Relaxed structures from a DFT study of an ordered alloy with B on 1 of 16 Si sites in Si (Fd-3m); neutral Si15B cell of symmetry F-43m, in shear on (111) along [11-2]

They can include metastable forms, forms that only their symmetry keeps from distorting, and reference structures, such as a clean host or a free molecule. Many lattices were held, and may come from another functional.

The crystal with its guest (Si15B), relaxed in RPBE with its shear strain held at 35% and its other strains free:
{"group": "Cm", "cell": {"a": 12.3, "b": 7.869, "c": 8.619, "beta": 134.31}, "sites": [["B", "2a", 0.4999, 0.5, 0.0017], ["Si", "2a", 0, 0, 0.4922], ["Si", "2a", 0.2193, 0, 0.1131], ["Si", "2a", 0.2476, 0.5, 0.1313], ["Si", "2a", 0.253, 0, 0.6365], ["Si", "2a", 0.2809, 0.5, 0.6747], ["Si", "2a", 0.4997, 0, 0.4758], ["Si", "2a", 0.4998, 0, 0.0015], ["Si", "4b", 0, 0.2266, 0.1224], ["Si", "4b", 0.0002, 0.2557, 0.6293], ["Si", "4b", 0.2495, 0.2531, 0.4922], ["Si", "4b", 0.2501, 0.247, 0.9927]]}

The crystal with its guest (Si15B), relaxed in RPBE with its shear strain held at 38.5% and its other strains free:
{"group": "Cm", "cell": {"a": 12.181, "b": 7.885, "c": 8.395, "beta": 132.98}, "sites": [["B", "2a", 0.4999, 0.5, 0.9979], ["Si", "2a", 0.0003, 0, 0.5094], ["Si", "2a", 0.0005, 0.5, 0.9987], ["Si", "2a", 0.0018, 0.5, 0.532], ["Si", "2a", 0.2155, 0, 0.3205], ["Si", "2a", 0.2465, 0.5, 0.3601], ["Si", "2a", 0.2519, 0, 0.8654], ["Si", "2a", 0.283, 0.5, 0.8883], ["Si", "4b", 0.2503, 0.2472, 0.5088], ["Si", "4b", 0.251, 0.2525, 0.01], ["Si", "4b", 0.4994, 0.243, 0.3703], ["Si", "4b", 0.4996, 0.2735, 0.8747]]}

The crystal with its guest (Si15B), relaxed in RPBE with its shear strain held at 31.5% and its other strains free:
{"group": "Cm", "cell": {"a": 12.375, "b": 7.858, "c": 8.687, "beta": 134.43}, "sites": [["B", "2a", 0.0013, 0, 0.0013], ["Si", "2a", 0.002, 0.5, 0.0018], ["Si", "2a", 0.3815, 0, 0.6342], ["Si", "2a", 0.382, 0, 0.1298], ["Si", "2a", 0.3923, 0.5, 0.1139], ["Si", "2a", 0.3925, 0.5, 0.6714], ["Si", "2a", 0.4808, 0.5, 0.4804], ["Si", "2a", 0.4935, 0, 0.4935], ["Si", "4b", 0.1203, 0.2266, 0.1204], ["Si", "4b", 0.1288, 0.2452, 0.629], ["Si", "4b", 0.2439, 0.2533, 0.4929], ["Si", "4b", 0.2439, 0.2532, 0.9945]]}
